Relaxed structures: P4/nmm CaHBr(001) on P63mc ZnO(11-20)

2 cells of CaHBr(001) on 1 of ZnO(11-20), with [1-10] along [0001]; the film is strained by +3.1% and −4.2% in the plane and +1.5% along its normal. The learned potential PET-MAD placed the film on the substrate, for up to three pairs of terminations. DFT then relaxed up to 6 Å on each side of the interface, with the rest of the substrate held and the rest of the film rigid, and the same atoms of each slab alone.

The interface (12 Br, 12 Ca, 12 H, 28 O and 28 Zn atoms), relaxed in r2SCAN+rVV10:
92
Lattice="5.2019 0 0 0 5.5981 0 0 0 57.6" pbc="T T F"
O 3.242 0.98 6.683
O 0.642 4.628 6.685
Zn 5.065 0.711 6.928
Zn 2.465 4.895 6.93
O 0.631 1.843 8.304
Zn 2.601 1.911 8.253
Zn 0 3.692 8.252
O 3.232 3.761 8.303
O 3.218 0.95 9.901
Zn 5.193 0.916 9.934
O 0.618 4.651 9.901
Zn 2.592 4.683 9.936
O 0.627 1.866 11.523
Zn 2.603 1.866 11.523
Zn 0.002 3.732 11.523
O 3.228 3.732 11.523
Zn 0.002 0.933 13.139
O 3.228 0.933 13.139
O 0.627 4.665 13.139
Zn 2.603 4.665 13.139
O 0.627 1.866 14.755
Zn 2.603 1.866 14.755
Zn 0.002 3.732 14.755
O 3.228 3.732 14.755
Zn 0.002 0.933 16.371
O 3.228 0.933 16.371
O 0.627 4.665 16.371
Zn 2.603 4.665 16.371
O 0.627 1.866 17.987
Zn 2.603 1.866 17.987
Zn 0.002 3.732 17.987
O 3.228 3.732 17.987
Zn 0.002 0.933 19.603
O 3.228 0.933 19.603
O 0.627 4.665 19.603
Zn 2.603 4.665 19.603
O 0.627 1.866 21.219
Zn 2.603 1.866 21.219
Zn 0.002 3.732 21.219
O 3.228 3.732 21.219
Zn 0.008 0.93 22.835
O 3.236 0.931 22.825
O 0.635 4.665 22.826
Zn 2.609 4.667 22.836
Zn 2.6 1.886 24.408
Zn 5.201 3.709 24.407
O 0.627 1.845 24.462
O 3.228 3.75 24.462
O 3.243 0.962 26.032
O 0.642 4.631 26.032
Zn 0.011 0.884 26.104
Zn 2.612 4.709 26.104
Zn 2.495 2.066 27.432
Zn 5.096 3.526 27.431
O 0.644 1.793 27.699
O 3.246 3.799 27.699
Br 3.338 1.308 29.783
Br 0.737 4.28 29.784
Ca 0.732 1.412 30.984
Ca 3.332 4.175 30.984
H 2.029 2.795 32.288
H 4.63 2.792 32.288
H 2.028 5.589 32.299
H 4.629 5.595 32.299
Ca 3.329 1.389 33.583
Ca 0.728 4.198 33.583
Br 0.729 1.393 34.926
Br 3.33 4.192 34.926
Br 3.33 1.394 37.64
Br 0.729 4.193 37.64
Ca 0.729 1.393 38.983
Ca 3.33 4.193 38.983
H 2.029 2.792 40.28
H 4.63 2.792 40.28
H 2.029 5.591 40.28
H 4.63 5.592 40.28
Ca 3.33 1.394 41.578
Ca 0.729 4.194 41.578
Br 0.729 1.393 42.92
Br 3.33 4.192 42.92
Br 3.33 1.394 45.634
Br 0.729 4.193 45.634
Ca 0.727 1.395 46.967
Ca 3.328 4.194 46.967
H 2.032 2.795 48.263
H 4.625 2.793 48.265
H 2.025 5.593 48.265
H 4.633 5.595 48.263
Ca 3.331 1.397 49.557
Ca 0.73 4.196 49.557
Br 0.73 1.397 50.94
Br 3.331 4.196 50.94

The strained slab of P4/nmm CaHBr(001) alone (12 Br, 12 Ca and 12 H atoms), relaxed in r2SCAN+rVV10:
36
Lattice="5.2019 0 0 0 5.5981 0 0 0 34.56" pbc="T T F"
Br 3.336 1.391 6.62
Br 0.735 4.19 6.62
Ca 0.736 1.391 7.998
Ca 3.336 4.19 7.998
H 2.035 2.788 9.293
H 4.637 2.788 9.293
H 2.036 5.588 9.293
H 4.636 5.587 9.293
Ca 3.337 1.389 10.591
Ca 0.737 4.189 10.591
Br 0.737 1.386 11.926
Br 3.338 4.185 11.926
Br 3.339 1.387 14.641
Br 0.738 4.186 14.641
Ca 0.738 1.387 15.983
Ca 3.339 4.186 15.983
H 2.038 2.786 17.281
H 4.638 2.785 17.281
H 2.037 5.584 17.281
H 4.639 5.585 17.281
Ca 3.338 1.387 18.578
Ca 0.737 4.187 18.578
Br 0.737 1.386 19.92
Br 3.338 4.185 19.92
Br 3.339 1.387 22.635
Br 0.738 4.186 22.635
Ca 0.735 1.389 23.967
Ca 3.336 4.188 23.967
H 2.04 2.788 25.264
H 4.634 2.787 25.265
H 2.033 5.586 25.265
H 4.641 5.588 25.264
Ca 3.34 1.39 26.558
Ca 0.739 4.189 26.558
Br 0.739 1.39 27.94
Br 3.34 4.189 27.94
